Relaxed structures: Ba2PbRuO6

One point defect at a time was put into Ba2PbRuO6: O vacancy (6-fold site); Pb-on-Ba antisite. The perfect cell has 30 atoms. Its lattice was held, and the atoms relaxed.

Ba2PbRuO6 (I4/m), spin-polarized, relaxed in r2SCAN:
{"group": "I4/m", "cell": {"a": 5.934, "c": 8.488}, "sites": [["Ba", "4d", 0, 0.5, 0.25], ["O", "4e", 0, 0, 0.2676], ["O", "8h", 0.1987, 0.266, 0.5], ["Pb", "2a", 0, 0, 0], ["Ru", "2b", 0, 0, 0.5]]}

Ba2PbRuO6 (I4/m), spin-polarized, relaxed in PBEsol:
{"group": "I4/m", "cell": {"a": 5.867, "c": 8.609}, "sites": [["Ba", "4d", 0, 0.5, 0.25], ["O", "4e", 0, 0, 0.2705], ["O", "8h", 0.1715, 0.2833, 0.5], ["Pb", "2a", 0, 0, 0], ["Ru", "2b", 0, 0, 0.5]]}

A neutral O vacancy (6-fold site) in Ba2PbRuO6 (I4/m), 30-atom cell, spin-polarized, relaxed in r2SCAN:
29
Lattice="0 5.9337 0 5.9337 0 0 -2.9669 -2.9669 -12.7313" pbc="T T T"
Ru 0 0 -12.702
Pb 2.967 2.967 -12.554
O 0 0 -10.766
Ba 2.967 0 -10.683
Ba 0 2.967 -10.683
O -1.608 -1.672 -8.836
O 1.672 -1.608 -8.836
O -1.672 1.608 -8.836
O 1.608 1.672 -8.836
Pb 0 0 -8.499
Ru 2.967 2.967 -8.475
O 2.967 2.967 -6.61
Ba 2.967 0 -6.204
Ba 0 2.967 -6.204
O 0 0 -6.086
O 1.638 1.068 -4.181
O 4.866 1.638 -4.181
O 1.068 4.296 -4.181
O 4.296 4.866 -4.181
Ru 0 0 -4.118
Pb 2.967 2.967 -4.11
O 0 0 -2.098
Ba 2.967 0 -1.983
Ba 0 2.967 -1.983
O 2.967 2.967 -1.947
O 4.222 1.493 -0.007
O 1.493 1.712 -0.007
O 4.441 4.222 -0.007
O 1.712 4.441 -0.007

A neutral O vacancy (6-fold site) in Ba2PbRuO6 (I4/m), 30-atom cell, spin-polarized, relaxed in PBEsol:
29
Lattice="0 5.8671 0 5.8671 0 0 -2.9336 -2.9336 -12.9134" pbc="T T T"
O 1.077 -1.597 -12.904
O -1.597 -1.077 -12.904
Ru 0 0 -12.868
O 1.597 1.077 -12.904
O -1.077 1.597 -12.904
Pb 2.934 2.934 -12.771
O 0 0 -10.926
Ba 2.934 0 -10.803
Ba 0 2.934 -10.803
O -1.575 -1.67 -8.997
O 1.67 -1.575 -8.997
O -1.67 1.575 -8.997
O 1.575 1.67 -8.997
Pb 0 0 -8.607
Ru 2.934 2.934 -8.597
O 2.934 2.934 -6.737
Ba 2.934 0 -6.283
Ba 0 2.934 -6.283
O 0 0 -6.163
O 4.177 -0.924 -4.234
Ru 0 0 -4.182
O 1.69 0.924 -4.234
O -0.924 1.69 -4.234
Pb 2.934 2.934 -4.154
O 0.924 4.177 -4.234
O 0 0 -2.148
Ba 2.934 0 -2.024
Ba 0 2.934 -2.024
O 2.934 2.934 -1.943

A neutral Pb-on-Ba antisite in Ba2PbRuO6 (I4/m), 30-atom cell, spin-polarized, relaxed in r2SCAN:
30
Lattice="0 5.9337 0 5.9337 0 0 -2.9669 -2.9669 -12.7313" pbc="T T T"
Pb -2.958 -2.891 -12.699
O 1.008 -1.625 -12.692
Ru -0.006 0.041 -12.725
O -1.65 -0.911 -12.536
O 0.247 0.184 -10.719
Pb 2.698 0.189 -10.736
Ba -0.031 2.993 -10.562
O 2.901 2.593 -10.363
O 1.615 -1.554 -8.571
O -1.494 -1.746 -8.549
Pb -0.076 -0.019 -8.506
Ru 2.924 2.929 -8.449
O 1.455 1.617 -8.264
O -1.663 1.495 -8.229
O 2.92 3.136 -6.462
Ba 2.913 -0.022 -6.409
Ba -0.031 2.959 -6.375
O -0.027 -0.152 -6.245
O 1.495 1.274 -4.356
Ru -0.016 -0.001 -4.265
O 4.636 1.508 -4.338
Pb 2.948 2.97 -4.257
O 1.262 4.427 -4.172
O 4.412 4.651 -4.166
O 0.002 0.118 -2.331
Ba 2.979 0.024 -2.179
Ba 0 2.987 -2.153
O 2.938 2.906 -1.985
O 2.003 4.677 -0.055
O 4.699 4.006 -0.016

A neutral Pb-on-Ba antisite in Ba2PbRuO6 (I4/m), 30-atom cell, spin-polarized, relaxed in PBEsol (doubtful):
30
Lattice="0 5.8671 0 5.8671 0 0 -2.9336 -2.9336 -12.9134" pbc="T T T"
Pb -2.879 -2.857 -12.873
Ru 0.05 0.078 -12.888
O -0.873 1.768 -12.909
O -1.591 -0.826 -12.642
O 0.345 0.174 -10.945
Pb 2.726 0.203 -10.764
Ba 0.047 3.005 -10.745
O 2.788 2.584 -10.557
O 1.881 -1.337 -8.863
Pb -0.123 0.007 -8.635
O 3.753 1.186 -8.566
Ru 2.855 2.895 -8.612
O -1.346 3.789 -8.607
O 1.16 1.903 -8.486
O 2.769 3.038 -6.66
Ba 2.794 -0.063 -6.479
Ba -0.055 2.924 -6.402
O 0.014 -0.043 -6.266
Ru -0.012 -0.017 -4.294
O 1.653 0.976 -4.305
Pb 2.918 2.918 -4.297
O 0.991 4.184 -4.275
O 4.193 4.855 -4.349
O 4.87 1.643 -4.238
O -0.008 -0.06 -2.327
Ba 3 -0.001 -2.179
Ba 0.037 2.948 -2.109
O 2.933 3.007 -1.936
O 3.947 1.337 -0.044
O 4.708 3.978 -0.022
